Relaxed crystal structures

Ca2Ni4SiP3 (P4mm), relaxed in r2SCAN:
{"group": "P4mm", "cell": {"a": 3.902, "c": 9.402}, "sites": [["Ca", "1a", 0, 0, 0], ["Ca", "1b", 0.5, 0.5, 0.4947], ["Ni", "2c", 0.5, 0, 0.2458], ["Ni", "2c", 0.5, 0, 0.7532], ["Si", "1a", 0, 0, 0.6252], ["P", "1a", 0, 0, 0.3731], ["P", "1b", 0.5, 0.5, 0.1239], ["P", "1b", 0.5, 0.5, 0.8737]]}

Ca3Be2Si2B12 (I4/mmm), relaxed in r2SCAN:
{"group": "I4/mmm", "cell": {"a": 4.095, "c": 26.113}, "sites": [["Ca", "2b", 0, 0, 0.5], ["Ca", "4e", 0, 0, 0.3488], ["B", "4e", 0, 0, 0.0319], ["B", "16n", 0, 0.2989, 0.0792], ["B", "4e", 0, 0, 0.1269], ["Si", "4e", 0, 0, 0.204], ["Be", "4d", 0, 0.5, 0.25]]}

Ca3Si2B12 (Cmmm), relaxed in r2SCAN:
{"group": "Cmmm", "cell": {"a": 4.149, "b": 23.154, "c": 4.149}, "sites": [["Ca", "2c", 0.5, 0, 0.5], ["Ca", "4j", 0, 0.3316, 0.5], ["B", "4i", 0, 0.0359, 0], ["B", "4i", 0, 0.1426, 0], ["B", "8p", 0.2984, 0.0896, 0], ["B", "8n", 0, 0.0886, 0.2991], ["Si", "4i", 0, 0.2284, 0]]}

Ca2SiB7 (Pmc21), relaxed in r2SCAN:
{"group": "Pmc2_1", "cell": {"a": 4.139, "b": 7.466, "c": 7.473}, "sites": [["Ca", "2a", 0, 0.0644, 0.814], ["Ca", "2a", 0, 0.4426, 0.1987], ["Si", "2b", 0.5, 0.835, 0.5888], ["B", "2b", 0.5, 0.6475, 0.4003], ["B", "2b", 0.5, 0.9015, 0.0427], ["B", "2b", 0.5, 0.7024, 0.1765], ["B", "2b", 0.5, 0.5725, 0.9687], ["B", "2b", 0.5, 0.7757, 0.8481], ["B", "4c", 0.2023, 0.7378, 0.0099]]}

LiCaSiB7 (Pmc21), relaxed in r2SCAN:
{"group": "Pmc2_1", "cell": {"a": 4.128, "b": 7.329, "c": 7.465}, "sites": [["Ca", "2a", 0, 0.0571, 0.814], ["Li", "2a", 0, 0.4569, 0.2182], ["Si", "2b", 0.5, 0.8309, 0.5943], ["B", "2b", 0.5, 0.6519, 0.4025], ["B", "2b", 0.5, 0.8994, 0.0454], ["B", "2b", 0.5, 0.6989, 0.1801], ["B", "2b", 0.5, 0.5654, 0.9735], ["B", "2b", 0.5, 0.7706, 0.8531], ["B", "4c", 0.2023, 0.7282, 0.0155]]}

Ca3Be23Si4 (P321), relaxed in r2SCAN:
{"group": "P321", "cell": {"a": 3.931, "c": 26.778}, "sites": [["Ca", "1a", 0, 0, 0], ["Ca", "2c", 0, 0, 0.1565], ["Be", "2d", "1/3", "2/3", 0.0787], ["Si", "2d", "1/3", "2/3", 0.9213], ["Si", "2d", "1/3", "2/3", 0.2315], ["Be", "6g", 0.6684, 0.0013, 0.2989], ["Be", "6g", 0.3334, -0.0013, 0.3663], ["Be", "6g", 0.6665, -0.0001, 0.4331], ["Be", "3f", 0.3336, 0, 0.5]]}

CaScSiB7 (Pmc21), relaxed in r2SCAN:
{"group": "Pmc2_1", "cell": {"a": 4.052, "b": 7.342, "c": 7.39}, "sites": [["Ca", "2a", 0, 0.0646, 0.814], ["Sc", "2a", 0, 0.4427, 0.1998], ["Si", "2b", 0.5, 0.8344, 0.5917], ["B", "2b", 0.5, 0.649, 0.4006], ["B", "2b", 0.5, 0.8989, 0.0438], ["B", "2b", 0.5, 0.6966, 0.1779], ["B", "2b", 0.5, 0.5656, 0.9704], ["B", "2b", 0.5, 0.7695, 0.8468], ["B", "4c", 0.2, 0.7328, 0.0108]]}

KCaSiB7 (Pmc21), relaxed in r2SCAN:
{"group": "Pmc2_1", "cell": {"a": 4.257, "b": 7.547, "c": 7.536}, "sites": [["Ca", "2a", 0, 0.0566, 0.814], ["K", "2a", 0, 0.4447, 0.206], ["Si", "2b", 0.5, 0.8315, 0.5917], ["B", "2b", 0.5, 0.6465, 0.4051], ["B", "2b", 0.5, 0.9063, 0.0456], ["B", "2b", 0.5, 0.7082, 0.1802], ["B", "2b", 0.5, 0.5803, 0.9737], ["B", "2b", 0.5, 0.78, 0.8547], ["B", "4c", 0.2058, 0.7434, 0.0161]]}

Ca2SiB7 (Cmmm), relaxed in r2SCAN:
{"group": "Cmmm", "cell": {"a": 10.488, "b": 10.752, "c": 4.135}, "sites": [["Ca", "4g", 0.3274, 0, 0], ["Ca", "4i", 0, 0.1971, 0], ["Si", "4h", 0.1029, 0, 0.5], ["B", "4j", 0, 0.413, 0.5], ["B", "8q", 0.1892, 0.1571, 0.5], ["B", "8q", 0.1439, 0.3173, 0.5], ["B", "8m", 0.25, 0.25, 0.2008]]}

Ca2SiB7 (Cmmm), relaxed in r2SCAN:
{"group": "Cmmm", "cell": {"a": 4.12, "b": 86.359, "c": 4.165}, "sites": [["Ca", "4j", 0, 0.4762, 0.5], ["Ca", "4j", 0, 0.4287, 0.5], ["Ca", "4j", 0, 0.3815, 0.5], ["Ca", "4j", 0, 0.3349, 0.5], ["Ca", "4j", 0, 0.2052, 0.5], ["Ca", "4i", 0, 0.2676, 0], ["Si", "4i", 0, 0.181, 0], ["Si", "4i", 0, 0.3048, 0], ["Si", "4j", 0, 0.2418, 0.5], ["B", "4g", 0.2982, 0, 0], ["B", "4k", 0, 0, 0.2977], ["B", "4i", 0, 0.0143, 0], ["B", "4i", 0, 0.0336, 0], ["B", "4i", 0, 0.0622, 0], ["B", "4i", 0, 0.0815, 0], ["B", "4i", 0, 0.1101, 0], ["B", "4i", 0, 0.1294, 0], ["B", "4i", 0, 0.158, 0], ["B", "8p", 0.2982, 0.0479, 0], ["B", "8n", 0, 0.0479, 0.2978], ["B", "8p", 0.2983, 0.0958, 0], ["B", "8n", 0, 0.0958, 0.298], ["B", "8p", 0.2984, 0.1438, 0], ["B", "8n", 0, 0.1435, 0.2986]]}

Ca2SiB7 (Pnma), relaxed in r2SCAN:
{"group": "Pnma", "cell": {"a": 7.467, "b": 8.282, "c": 7.469}, "sites": [["Ca", "8d", 0.8077, 0.9988, 0.3088], ["Si", "4c", 0.5809, 0.25, 0.0838], ["B", "4c", 0.3929, 0.25, 0.8957], ["B", "4c", 0.0354, 0.25, 0.154], ["B", "4c", 0.1691, 0.25, 0.954], ["B", "4c", 0.9613, 0.25, 0.8252], ["B", "4c", 0.8404, 0.25, 0.0274], ["B", "8d", 0.0023, 0.1011, 0.9934]]}
